Relaxed structures: P21/m Bi2In4S9(001) on I-42d CuGaSe2(110)

2 cells of Bi2In4S9(001) on 2 of CuGaSe2(110), with [010] along [1-10]; the film is strained by +0.8% and −0.8% in the plane and +0.0% along its normal. The learned potential PET-MAD placed the film on the substrate, for up to three pairs of terminations. DFT then relaxed up to 6 Å on each side of the interface, with the rest of the substrate held and the rest of the film rigid, and the same atoms of each slab alone.

The interface (16 Bi, 24 Cu, 24 Ga, 32 In, 72 S and 48 Se atoms), relaxed in r2SCAN+rVV10:
216
Lattice="4.6083 6.4309 0 -8.9742 6.4309 0 0 0 69.12" pbc="T T F"
Se -3.401 2.473 7.149
Se -5.584 8.904 7.149
Se -7.938 5.701 7.491
Se -1.146 5.7 7.491
Cu -1.494 3.41 8.095
Ga -5.898 6.819 8.07
Ga 0.893 6.819 8.07
Cu -3.676 9.841 8.095
Cu -6.474 9.459 9.291
Cu 0.317 9.459 9.291
Se 0.098 2.423 9.504
Se -4.485 5.522 9.499
Se 2.306 5.522 9.499
Ga -2.25 6.434 9.489
Ga 4.541 6.435 9.489
Se -2.085 8.853 9.504
Cu -5.586 6.423 11.444
Cu 1.205 6.423 11.444
Se -5.537 8.832 11.435
Se 1.254 8.832 11.435
Ga -1.067 3.226 11.459
Se -7.863 5.647 11.479
Se -1.071 5.647 11.479
Ga -3.25 9.657 11.459
Cu 0 0 13.438
Ga -4.487 3.215 13.438
Ga 2.304 3.215 13.438
Se -4.448 5.639 13.423
Se 2.343 5.639 13.423
Cu -2.183 6.431 13.438
Se 0.021 2.399 13.453
Se -2.161 8.83 13.453
Se -3.356 2.424 15.431
Cu -1.091 3.215 15.416
Se -1.07 5.615 15.4
Ga -5.579 6.431 15.416
Ga 1.213 6.431 15.416
Se -5.539 8.855 15.431
Cu -3.274 9.646 15.416
Se -3.253 12.045 15.4
Ga 0 0 17.394
Se 0.039 2.424 17.378
Cu -4.487 3.215 17.394
Cu 2.304 3.215 17.394
Se -4.466 5.615 17.409
Se 2.326 5.615 17.409
Ga -2.183 6.431 17.394
Se -2.144 8.855 17.378
Ga -1.091 3.215 19.372
Se -7.843 5.639 19.387
Se -1.052 5.639 19.387
Cu -5.579 6.431 19.372
Cu 1.213 6.431 19.372
Se -5.557 8.83 19.356
Se 1.234 8.83 19.356
Ga -3.274 9.646 19.372
Cu 0 0 21.349
Ga -4.487 3.215 21.349
Ga 2.304 3.215 21.349
Se -4.448 5.639 21.334
Se 2.343 5.639 21.334
Cu -2.183 6.431 21.349
Se 0.021 2.399 21.365
Se -2.161 8.83 21.365
Se -3.356 2.424 23.343
Cu -1.091 3.215 23.327
Se -1.07 5.615 23.312
Ga -5.579 6.431 23.327
Ga 1.213 6.431 23.327
Se -5.539 8.855 23.343
Cu -3.274 9.646 23.327
Se -3.253 12.045 23.312
Se 0.052 2.422 25.291
Cu -4.501 3.234 25.284
Cu 2.303 3.217 25.305
Se -4.478 5.623 25.328
Se 2.323 5.605 25.321
Ga -2.181 6.43 25.303
Ga 4.594 6.434 25.31
Se -2.153 8.864 25.279
Se 1.328 8.758 27.142
Cu -5.697 6.432 27.224
Ga -3.378 9.669 27.217
Ga -1.027 3.209 27.32
Se -0.993 5.631 27.255
Se -5.636 8.824 27.313
Cu 1.29 6.364 27.378
Se -3.336 12.083 27.352
Ga -4.484 3.271 28.959
Cu -2.303 6.431 29.084
Se -2.154 8.86 29.104
Se -4.557 5.65 29.159
Se 0.059 2.419 29.384
Se 2.36 5.693 29.4
Ga -6.553 9.736 29.38
Cu -8.868 6.407 29.508
S 0.721 8.717 30.943
S -1.548 5.529 30.997
S -5.213 9.338 31.264
S -7.55 6.239 31.391
In 0.82 6.029 31.64
In -1.618 3.02 31.762
Bi -5.312 4.908 31.94
Bi -2.832 7.972 32.003
S 0.551 3.642 32.9
S 2.852 6.923 32.883
In -6.581 8.334 33.182
In -4.237 11.619 33.319
S -4.472 6.778 33.665
S -2.221 9.937 33.709
S -2.89 3.655 34.105
S -0.578 6.862 34.098
S -5.505 10.077 34.79
S -7.699 6.85 34.858
In -0.783 4.586 35.003
In 1.534 7.776 34.975
Bi -5.241 5.232 36.702
Bi -2.937 8.448 36.702
S 0.248 3.719 37.042
S -2.605 5.772 37.042
S 2.552 6.935 37.042
S -0.301 8.987 37.042
In 0.422 1.164 37.079
In 2.726 4.38 37.079
S -5.779 8.022 37.422
S -3.475 11.237 37.422
S -5.226 5.207 39.293
S -2.922 8.423 39.293
In -2.458 5.643 39.629
In -0.154 8.858 39.629
S 0.572 1.032 39.663
S -2.28 3.084 39.667
S 2.876 4.248 39.663
S 0.024 6.299 39.667
Bi -5.764 8.007 40.01
Bi -3.46 11.223 40.01
In -1.241 2.358 41.754
In 1.063 5.574 41.754
S -3.369 6.312 41.877
S -1.065 9.527 41.877
S 0.939 3.227 42.551
S 3.244 6.442 42.551
S -6.64 6.193 43.413
S -4.336 9.408 43.413
In -4.502 4.691 43.475
In -2.198 7.907 43.475
S -2.454 3.197 43.873
S -0.15 6.412 43.873
In -0.118 3.976 44.899
In 2.186 7.192 44.899
Bi -5.75 7.959 45.212
Bi -3.446 11.174 45.212
S -3.592 6.475 45.388
S -1.288 9.69 45.388
S -0.007 1.483 45.716
S 2.297 4.699 45.716
S -1.047 4.621 47.188
S 1.257 7.837 47.188
S -6.433 6.059 47.515
S -4.129 9.274 47.515
Bi -4.278 4.56 47.695
Bi -1.974 7.776 47.695
In -0.938 2.123 48.003
In 1.367 5.339 48.003
S 1.393 2.902 49.037
S 3.697 6.118 49.037
In -5.531 7.843 49.427
In -3.227 11.059 49.427
S -3.394 6.338 49.49
S -1.09 9.554 49.49
S -1.999 2.874 50.346
S 0.305 6.09 50.346
S -6.66 6.218 51.027
S -4.356 9.433 51.027
In 0.173 3.751 51.157
In 2.477 6.967 51.157
Bi -4.261 4.53 52.895
Bi -1.957 7.745 52.895
S 1.228 3.017 53.234
S -1.624 5.069 53.235
S 3.532 6.232 53.234
S 0.68 8.284 53.235
In -7.571 6.893 53.271
In -5.267 10.108 53.271
S -4.798 7.319 53.614
S -2.494 10.535 53.614
S -4.245 4.505 55.485
S -1.941 7.72 55.485
In -1.478 4.94 55.821
In 0.826 8.156 55.821
S -1.299 2.381 55.859
S 1.005 5.597 55.859
S -7.421 6.76 55.855
S -5.117 9.976 55.855
Bi -4.783 7.305 56.202
Bi -2.479 10.52 56.202
In -0.757 1.997 58.232
In 1.547 5.212 58.232
S -1.771 5.154 58.314
S 0.533 8.37 58.314
S 1.637 2.712 58.63
S 3.942 5.928 58.63
S -5.584 5.449 58.915
S -3.28 8.665 58.915
In -3.542 3.99 59.86
In -1.238 7.205 59.86
Bi -4.989 7.457 60.569
Bi -2.685 10.673 60.569
S -1.477 2.509 60.673
S 0.827 5.724 60.673
In 1.118 3.082 61.105
In 3.422 6.298 61.105
S -3.014 6.043 61.465
S -0.71 9.258 61.465
S -7.867 7.093 61.989
S -5.563 10.308 61.989

The strained slab of P21/m Bi2In4S9(001) alone (16 Bi, 32 In and 72 S atoms), relaxed in r2SCAN+rVV10:
120
Lattice="4.6083 6.4309 0 -8.9742 6.4309 0 0 0 44.8" pbc="T T F"
S -2.182 5.456 6.89
S 0.122 8.672 6.89
S -7.003 6.481 7.378
S -4.699 9.697 7.379
In -2.174 3.017 7.745
In 0.131 6.233 7.745
S 0.413 3.598 8.172
S 2.718 6.813 8.172
Bi -5.027 5.066 8.296
Bi -2.723 8.282 8.296
In -6.486 8.543 8.978
In -4.181 11.759 8.978
S -4.445 7.081 9.949
S -2.141 10.296 9.949
S -2.705 3.398 10.218
S -0.401 6.614 10.217
S -8.271 7.388 10.524
S -5.967 10.604 10.524
In -0.303 4.11 10.621
In 2.002 7.325 10.621
Bi -5.239 5.229 12.651
Bi -2.935 8.445 12.651
In 0.424 1.161 13.028
S 0.25 3.716 12.991
In 2.728 4.377 13.028
S -2.603 5.769 12.991
S 2.554 6.932 12.991
S -0.299 8.984 12.991
S -5.777 8.019 13.371
S -3.473 11.234 13.371
S -5.224 5.204 15.242
S -2.919 8.42 15.242
S 0.574 1.029 15.612
S -2.278 3.081 15.616
S 2.878 4.245 15.612
In -2.456 5.64 15.578
S 0.027 6.296 15.616
In -0.152 8.855 15.578
Bi -5.762 8.004 15.959
Bi -3.457 11.22 15.959
In -1.239 2.355 17.703
In 1.066 5.571 17.703
S -3.367 6.309 17.826
S -1.063 9.524 17.826
S 0.941 3.224 18.5
S 3.246 6.439 18.5
In -4.5 4.688 19.424
S -6.638 6.19 19.362
In -2.196 7.904 19.424
S -4.334 9.405 19.362
S -2.452 3.194 19.822
S -0.148 6.409 19.822
In -0.116 3.973 20.848
In 2.188 7.189 20.848
Bi -5.748 7.956 21.161
Bi -3.444 11.171 21.161
S -3.59 6.472 21.337
S -1.286 9.687 21.337
S -0.005 1.48 21.665
S 2.299 4.696 21.665
S -1.045 4.618 23.137
S 1.259 7.833 23.137
S -6.431 6.056 23.464
S -4.127 9.271 23.464
Bi -4.276 4.557 23.644
Bi -1.972 7.773 23.644
In -0.935 2.12 23.952
In 1.369 5.336 23.952
S 1.395 2.899 24.986
S 3.699 6.115 24.986
S -3.392 6.336 25.439
In -5.529 7.84 25.376
S -1.088 9.551 25.439
In -3.225 11.056 25.376
S -1.997 2.871 26.295
S 0.307 6.087 26.295
S -6.658 6.215 26.976
S -4.354 9.43 26.976
In 0.175 3.748 27.107
In 2.479 6.964 27.107
Bi -4.259 4.527 28.844
Bi -1.954 7.742 28.844
S 1.23 3.014 29.183
S -1.622 5.066 29.184
S 3.534 6.229 29.183
In -7.569 6.89 29.22
S 0.682 8.281 29.184
In -5.265 10.105 29.22
S -4.796 7.316 29.563
S -2.492 10.532 29.563
S -4.243 4.502 31.434
S -1.939 7.717 31.434
S -1.297 2.378 31.808
In -1.476 4.937 31.77
S 1.007 5.594 31.808
S -7.419 6.757 31.805
In 0.829 8.153 31.77
S -5.115 9.973 31.805
Bi -4.781 7.302 32.151
Bi -2.477 10.517 32.151
In -0.755 1.994 34.181
In 1.549 5.209 34.181
S -1.769 5.151 34.263
S 0.535 8.367 34.263
S 1.64 2.709 34.579
S 3.944 5.925 34.579
S -5.582 5.446 34.864
S -3.278 8.662 34.864
In -3.54 3.987 35.809
In -1.236 7.202 35.809
Bi -4.987 7.454 36.518
Bi -2.683 10.67 36.518
S -1.475 2.506 36.622
S 0.829 5.721 36.622
In 1.12 3.079 37.054
In 3.424 6.295 37.054
S -3.012 6.04 37.414
S -0.708 9.255 37.414
S -7.865 7.09 37.938
S -5.561 10.305 37.938

The interface (16 Bi, 24 Cu, 24 Ga, 32 In, 72 S and 48 Se atoms), relaxed in r2SCAN+rVV10:
216
Lattice="4.6083 6.4309 0 -8.9742 6.4309 0 0 0 69.12" pbc="T T F"
Se -3.401 2.473 6.99
Se -5.584 8.904 6.99
Se -7.938 5.701 7.332
Se -1.146 5.7 7.332
Cu -1.494 3.41 7.936
Ga -5.898 6.819 7.911
Ga 0.893 6.819 7.911
Cu -3.676 9.841 7.936
Cu -6.474 9.459 9.132
Cu 0.317 9.459 9.132
Se 0.098 2.423 9.345
Se -4.485 5.522 9.341
Se 2.306 5.522 9.341
Ga -2.25 6.434 9.33
Ga 4.541 6.435 9.33
Se -2.085 8.853 9.345
Ga -1.067 3.226 11.3
Se -7.863 5.647 11.32
Se -1.071 5.647 11.32
Cu -5.586 6.423 11.286
Cu 1.205 6.423 11.286
Se -5.537 8.832 11.276
Se 1.254 8.832 11.276
Ga -3.25 9.657 11.3
Cu 0 0 13.279
Se 0.021 2.399 13.294
Ga -4.487 3.215 13.279
Ga 2.304 3.215 13.279
Se -4.448 5.639 13.264
Se 2.343 5.639 13.264
Cu -2.183 6.431 13.279
Se -2.161 8.83 13.294
Se -1.07 5.615 15.242
Se -3.253 12.045 15.242
Se -3.356 2.424 15.272
Cu -1.091 3.215 15.257
Ga -5.579 6.431 15.257
Ga 1.213 6.431 15.257
Se -5.539 8.855 15.272
Cu -3.274 9.646 15.257
Ga 0 0 17.235
Se 0.039 2.424 17.22
Cu -4.487 3.215 17.235
Cu 2.304 3.215 17.235
Ga -2.183 6.431 17.235
Se -2.144 8.855 17.22
Se -4.466 5.615 17.25
Se 2.326 5.615 17.25
Ga -1.091 3.215 19.213
Se -7.843 5.639 19.228
Se -1.052 5.639 19.228
Cu -5.579 6.431 19.213
Cu 1.213 6.431 19.213
Se -5.557 8.83 19.197
Se 1.234 8.83 19.197
Ga -3.274 9.646 19.213
Cu 0 0 21.191
Se 0.021 2.399 21.206
Ga -4.487 3.215 21.191
Ga 2.304 3.215 21.191
Se -4.448 5.639 21.175
Se 2.343 5.639 21.175
Cu -2.183 6.431 21.191
Se -2.161 8.83 21.206
Se -3.356 2.424 23.184
Cu -1.091 3.215 23.168
Se -1.07 5.615 23.153
Ga -5.579 6.431 23.168
Ga 1.213 6.431 23.168
Se -5.539 8.855 23.184
Cu -3.274 9.646 23.168
Se -3.253 12.045 23.153
Ga -0.008 0.009 25.138
Se 0.007 2.422 25.118
Cu 2.248 3.247 25.102
Se -4.436 5.574 25.135
Se 2.321 5.634 25.15
Se -2.102 8.846 25.102
Ga -2.159 6.416 25.162
Cu 0.188 9.592 25.238
Cu -5.663 6.52 26.932
Ga -3.4 9.7 26.956
Se -0.915 5.584 27.118
Se -7.875 5.666 27.134
Se -5.639 8.886 27.077
Ga -1.009 3.14 27.195
Cu 1.356 6.393 27.201
Se 1.265 8.811 27.272
Cu -2.404 6.517 28.619
Se -4.568 5.813 28.922
Se -2.251 8.84 28.911
Ga -4.675 3.461 29.022
Se 0.141 2.317 29.14
Se 2.443 5.625 29.146
Ga -6.561 9.679 29.229
Cu -4.201 12.709 29.346
S -7.757 5.571 31.207
S -5.524 8.833 31.152
Bi 0.625 6.869 31.304
S -0.009 9.69 31.314
Bi -1.853 3.757 31.421
In -5.372 6.274 31.465
In -3.085 9.536 31.484
S -2.585 6.722 31.782
S -1.491 1.133 31.853
S 0.728 4.309 32.05
S -2.19 3.852 34.014
S 0.287 7.282 33.968
S -5.173 5.961 34.077
S -2.713 9.43 34.08
In 3.095 7.479 34.339
S 1.017 1.642 34.393
S 3.377 4.916 34.382
Bi -2.562 6.718 34.365
In 0.969 4.162 34.479
Bi -0.15 9.819 34.943
In -6.881 7.379 36.448
In -4.577 10.595 36.448
S -2.339 1.686 36.571
S -0.035 4.902 36.571
S -7.005 5.032 37.245
S -4.701 8.248 37.245
S -3.307 4.783 38.107
S -1.003 7.998 38.107
In -1.169 3.281 38.169
In 1.135 6.497 38.169
S 0.88 1.787 38.567
S 3.184 5.002 38.567
In -8.063 5.782 39.593
In -5.758 8.997 39.593
Bi -2.417 6.549 39.906
Bi -0.113 9.764 39.906
S -2.563 1.849 40.082
S -0.259 5.065 40.082
S -5.648 6.504 40.41
S -3.343 9.72 40.41
S 2.286 3.211 41.882
S 4.591 6.427 41.882
S -3.1 4.649 42.209
S -0.796 7.864 42.209
Bi -0.945 3.15 42.389
Bi 1.36 6.366 42.389
In -6.578 7.144 42.697
In -4.274 10.36 42.697
S -6.551 4.708 43.731
S -4.247 7.923 43.731
In -2.198 6.433 44.121
In 0.107 9.649 44.121
S -2.365 1.713 44.184
S -0.06 4.929 44.184
S -7.64 7.895 45.04
S -5.335 11.111 45.04
S -3.327 4.808 45.721
S -1.023 8.023 45.721
In -5.468 8.772 45.852
In -3.163 11.988 45.852
Bi -0.927 3.12 47.589
Bi 1.377 6.335 47.589
S -0.595 0.444 47.929
S 1.71 3.659 47.929
S -6.717 4.822 47.928
S -4.412 8.038 47.928
In -4.238 5.483 47.965
In -1.934 8.698 47.965
S -1.465 5.909 48.308
S 0.839 9.125 48.308
S -0.911 3.095 50.179
S 1.393 6.31 50.179
In 1.856 3.53 50.515
S -4.088 5.351 50.549
In 4.16 6.746 50.515
S -1.783 8.566 50.549
S -6.94 7.402 50.553
S -4.635 10.618 50.553
Bi -1.45 5.895 50.896
Bi 0.855 9.11 50.896
In -5.901 6.676 52.64
In -3.596 9.892 52.64
S -1.359 0.984 52.763
S 0.945 4.199 52.763
S -6.025 4.33 53.437
S -3.721 7.545 53.437
S -2.326 4.08 54.299
S -0.022 7.296 54.299
In -0.188 2.579 54.361
In 2.116 5.794 54.361
S -7.114 7.515 54.76
S -4.81 10.73 54.76
In -7.082 5.079 55.785
In -4.778 8.295 55.785
Bi -1.436 5.846 56.098
Bi 0.868 9.061 56.098
S -1.582 1.147 56.275
S 0.722 4.362 56.275
S -4.667 5.802 56.603
S -2.363 9.017 56.603
S -5.742 8.841 58.222
S -3.438 12.056 58.222
S -2.08 3.98 58.337
S 0.224 7.195 58.337
Bi 0.047 2.598 58.58
Bi 2.351 5.813 58.58
In -5.654 6.318 58.906
In -3.35 9.534 58.906
S -5.305 3.82 59.386
S -3.001 7.036 59.386
S -1.371 1.192 60.419
S 0.933 4.407 60.419
In -3.088 3.066 60.551
In -0.784 6.282 60.551
S -6.237 6.313 61.739
In -3.888 7.001 61.725
S -3.933 9.529 61.739
In -1.584 10.216 61.725
S -2.381 5.031 62.188
S -0.077 8.247 62.188

The strained slab of P21/m Bi2In4S9(001) alone (16 Bi, 32 In and 72 S atoms), relaxed in r2SCAN+rVV10:
120
Lattice="4.6083 6.4309 0 -8.9742 6.4309 0 0 0 44.8" pbc="T T F"
S -5.712 8.242 6.836
S -3.414 11.46 6.841
Bi -1.988 3.813 7.264
Bi 0.32 7.025 7.263
S -1.582 1.214 7.502
S 0.722 4.428 7.502
S -4.78 3.613 7.742
In -6.002 6.019 7.734
S -2.474 6.828 7.742
In -3.697 9.234 7.734
S -1.942 3.908 9.786
S 0.364 7.123 9.784
In 0.865 4.22 10.045
In 3.168 7.436 10.045
S 1.025 1.671 10.088
S 3.329 4.886 10.088
S -5.157 6.149 10.146
S -2.853 9.364 10.147
Bi -4.789 3.482 10.351
Bi -2.484 6.698 10.352
In -6.867 7.374 12.17
In -4.563 10.589 12.17
S -2.325 1.681 12.292
S -0.021 4.897 12.292
S -6.991 5.027 12.966
S -4.687 8.242 12.966
S -3.293 4.778 13.829
S -0.988 7.993 13.829
In -1.155 3.276 13.891
In 1.149 6.492 13.891
S 0.894 1.782 14.289
S 3.198 4.997 14.289
In -8.048 5.777 15.315
In -5.744 8.992 15.315
Bi -2.403 6.543 15.628
Bi -0.098 9.759 15.628
S -2.549 1.844 15.804
S -0.244 5.06 15.804
S -5.634 6.499 16.132
S -3.329 9.714 16.132
S -6.674 9.637 17.604
S -4.369 12.852 17.604
S -3.086 4.643 17.931
S -0.781 7.859 17.931
Bi -0.93 3.145 18.111
Bi 1.374 6.36 18.111
In -6.564 7.139 18.419
In -4.26 10.354 18.419
S -6.537 4.702 19.453
S -4.233 7.918 19.453
In -2.183 6.428 19.842
In 0.121 9.644 19.842
S -2.35 1.708 19.906
S -0.046 4.924 19.906
S -7.625 7.89 20.762
S -5.321 11.106 20.762
S -3.313 4.803 21.443
S -1.009 8.018 21.443
In -5.454 8.767 21.573
In -3.149 11.983 21.573
Bi -0.913 3.115 23.31
Bi 1.391 6.33 23.31
S -6.702 4.817 23.65
S -4.398 8.033 23.65
S -0.581 0.439 23.65
S 1.724 3.654 23.65
In -4.224 5.477 23.687
In -1.919 8.693 23.687
S -1.451 5.904 24.03
S 0.853 9.12 24.03
S -0.897 3.09 25.901
S 1.407 6.305 25.901
In 1.87 3.525 26.237
In 4.174 6.741 26.237
S -4.074 5.345 26.271
S -6.926 7.397 26.275
S -1.769 8.561 26.271
S -4.621 10.613 26.275
Bi -1.435 5.889 26.618
Bi 0.869 9.105 26.618
In -5.886 6.671 28.362
In -3.582 9.887 28.362
S -1.345 0.979 28.485
S 0.96 4.194 28.485
S -6.011 4.324 29.159
S -3.706 7.54 29.159
S -2.312 4.075 30.021
S -0.008 7.29 30.021
In -0.174 2.573 30.083
In 2.13 5.789 30.083
S -7.1 7.51 30.481
S -4.796 10.725 30.481
In -7.068 5.074 31.507
In -4.764 8.289 31.507
Bi -1.422 5.841 31.82
Bi 0.882 9.056 31.82
S -1.568 1.141 31.996
S 0.736 4.357 31.996
S -4.653 5.796 32.324
S -2.349 9.012 32.324
S -5.728 8.836 33.944
S -3.424 12.051 33.944
S -2.066 3.975 34.059
S 0.238 7.19 34.059
Bi 0.061 2.592 34.302
Bi 2.365 5.808 34.302
In -5.64 6.313 34.628
In -3.336 9.528 34.628
S -5.291 3.815 35.108
S -2.987 7.03 35.108
S -1.357 1.186 36.14
S 0.947 4.402 36.14
In -3.074 3.061 36.273
In -0.77 6.277 36.273
In -3.874 6.996 37.446
In -1.57 10.211 37.446
S -6.223 6.308 37.461
S -3.919 9.523 37.461
S -2.367 5.026 37.91
S -0.063 8.242 37.91

The interface (16 Bi, 24 Cu, 24 Ga, 32 In, 72 S and 48 Se atoms), relaxed in r2SCAN+rVV10:
216
Lattice="4.6083 6.4309 0 -8.9742 6.4309 0 0 0 76.8" pbc="T T F"
Se -3.401 2.473 8.156
Se -5.584 8.904 8.156
Se -7.938 5.701 8.498
Se -1.146 5.7 8.498
Cu -1.494 3.41 9.101
Ga -5.898 6.819 9.076
Ga 0.893 6.819 9.076
Cu -3.676 9.841 9.101
Cu -6.474 9.459 10.298
Cu 0.317 9.459 10.298
Se 0.098 2.423 10.51
Se -4.485 5.522 10.506
Se 2.306 5.522 10.506
Ga -2.25 6.434 10.495
Ga 4.541 6.435 10.495
Se -2.085 8.853 10.51
Se -5.537 8.832 12.441
Se 1.254 8.832 12.441
Ga -1.067 3.226 12.466
Se -7.863 5.647 12.486
Se -1.071 5.647 12.486
Cu -5.586 6.423 12.451
Cu 1.205 6.423 12.451
Ga -3.25 9.657 12.466
Cu 0 0 14.444
Ga -4.487 3.215 14.444
Ga 2.304 3.215 14.444
Se -4.448 5.639 14.429
Se 2.343 5.639 14.429
Cu -2.183 6.431 14.444
Se 0.021 2.399 14.46
Se -2.161 8.83 14.46
Se -3.356 2.424 16.438
Cu -1.091 3.215 16.422
Se -1.07 5.615 16.407
Ga -5.579 6.431 16.422
Ga 1.213 6.431 16.422
Se -5.539 8.855 16.438
Cu -3.274 9.646 16.422
Se -3.253 12.045 16.407
Ga 0 0 18.4
Se 0.039 2.424 18.385
Cu -4.487 3.215 18.4
Cu 2.304 3.215 18.4
Se -4.466 5.615 18.416
Se 2.326 5.615 18.416
Ga -2.183 6.431 18.4
Se -2.144 8.855 18.385
Ga -1.091 3.215 20.378
Se -7.843 5.639 20.393
Se -1.052 5.639 20.393
Cu -5.579 6.431 20.378
Cu 1.213 6.431 20.378
Se -5.557 8.83 20.363
Se 1.234 8.83 20.363
Ga -3.274 9.646 20.378
Se -4.448 5.639 22.341
Se 2.343 5.639 22.341
Cu 0 0 22.356
Se 0.021 2.399 22.371
Ga -4.487 3.215 22.356
Ga 2.304 3.215 22.356
Cu -2.183 6.431 22.356
Se -2.161 8.83 22.371
Se -3.356 2.424 24.349
Cu -1.091 3.215 24.334
Se -1.07 5.615 24.319
Ga -5.579 6.431 24.334
Ga 1.213 6.431 24.334
Se -5.539 8.855 24.349
Cu -3.274 9.646 24.334
Se -3.253 12.045 24.319
Se 0.125 2.39 26.237
Cu -4.599 3.302 26.227
Se 2.425 5.514 26.253
Ga -2.236 6.469 26.256
Se -2.236 8.9 26.329
Se -4.528 5.688 26.385
Ga -8.907 6.407 26.369
Cu -6.563 9.533 26.461
Se 1.315 8.716 27.955
Se -0.953 5.63 28.095
Ga -1.066 3.219 28.158
Cu 1.356 6.316 28.168
Ga -3.396 9.646 28.361
Se -7.857 5.655 28.479
Cu -5.491 6.332 28.578
Se -5.659 8.807 28.587
Ga -4.598 3.383 29.526
Cu -2.406 6.524 29.649
Se -2.009 8.763 30.206
Se -0.273 2.558 30.271
Ga 1.862 3.647 30.296
Cu 4.34 6.548 30.308
Se 2.024 5.954 30.358
Se -4.25 5.444 30.483
Bi -4.072 10.26 32.246
Bi -6.332 6.98 32.267
S -8.822 6.381 32.639
S -6.622 9.608 32.581
S -5.544 6.464 34.599
S -3.284 9.657 34.553
S 0.809 1.895 35.694
S 3.107 5.09 35.692
In -7.927 5.715 35.678
In -5.62 8.918 35.74
S -6.89 4.965 37.77
S -4.55 8.162 37.793
In -0.051 2.504 37.883
In 2.253 5.716 37.88
S -2.288 1.671 38.506
S 0.014 4.89 38.511
S -3.676 5.072 39.422
In -5.752 6.58 39.422
S -1.369 8.291 39.422
In -3.44 9.809 39.428
S 1.159 1.634 39.902
S 3.461 4.848 39.902
In -1.23 0.915 40.886
In 1.074 4.131 40.886
Bi -2.318 6.508 41.199
Bi -0.014 9.724 41.199
S -6.722 4.859 41.376
S -4.417 8.075 41.376
S -1.322 3.434 41.704
S 0.982 6.65 41.704
S -0.321 0.243 43.175
S 1.984 3.458 43.175
S -3.898 5.251 43.502
S -1.594 8.466 43.502
Bi -6.01 6.81 43.683
Bi -3.706 10.025 43.683
In -0.417 2.759 43.99
In 1.887 5.974 43.99
S -2.733 2.001 45.024
S -0.429 5.217 45.024
In -4.802 3.463 45.414
In -2.498 6.679 45.414
S -6.914 5.003 45.478
S -4.61 8.219 45.478
S 0.635 1.995 46.334
S 2.94 5.211 46.334
S -3.674 5.087 47.015
S -1.37 8.302 47.015
In -1.536 1.119 47.145
In 0.768 4.334 47.145
Bi -6.044 6.817 48.882
Bi -3.74 10.032 48.882
S -2.571 1.882 49.221
S -0.267 5.097 49.221
S -8.685 6.271 49.222
S -6.381 9.487 49.222
In -2.743 4.441 49.259
In -0.438 7.657 49.259
S -5.534 3.989 49.601
S -3.23 7.204 49.601
S -6.073 6.823 51.472
S -3.769 10.039 51.472
S -0.056 2.5 51.846
S -2.916 4.541 51.843
S 2.248 5.715 51.846
In -8.854 6.369 51.808
S -0.612 7.756 51.843
In -6.55 9.584 51.808
Bi -5.553 3.999 52.19
Bi -3.249 7.214 52.19
In -1.078 3.25 53.934
In 1.226 6.466 53.934
S -7.928 5.721 54.056
S -5.624 8.937 54.056
S -3.26 2.378 54.73
S -0.956 5.594 54.73
S -4.685 5.801 55.593
S -2.381 9.016 55.593
In -6.794 7.342 55.655
In -4.49 10.558 55.655
S 0.106 2.371 56.053
S 2.411 5.586 56.053
In -2.21 1.618 57.079
In 0.094 4.834 57.079
Bi -3.299 7.211 57.391
Bi -0.995 10.426 57.391
S -7.702 5.562 57.568
S -5.398 8.777 57.568
S -2.303 4.137 57.896
S 0.002 7.353 57.896
S -1.301 0.946 59.368
S 1.003 4.161 59.368
S -4.879 5.953 59.694
S -2.575 9.169 59.694
Bi -6.99 7.513 59.875
Bi -4.686 10.728 59.875
In -1.398 3.462 60.183
In 0.907 6.677 60.183
S -3.713 2.704 61.217
S -1.409 5.919 61.217
S -7.894 5.708 61.643
S -5.59 8.924 61.643
In -5.807 4.193 61.66
In -3.503 7.409 61.66
S -0.292 2.672 62.562
S 2.012 5.888 62.562
In -2.512 1.83 63.235
In -0.208 5.045 63.235
S -4.633 5.787 63.274
S -2.329 9.003 63.274
S -3.393 2.472 65.397
In -3.626 5.072 65.43
S -1.089 5.687 65.397
In -1.322 8.287 65.43
S -6.131 4.43 66.321
S -3.827 7.646 66.321
S -3.005 4.619 68.276
S -0.7 7.834 68.276
Bi -5.484 3.963 68.671
Bi -3.179 7.179 68.671
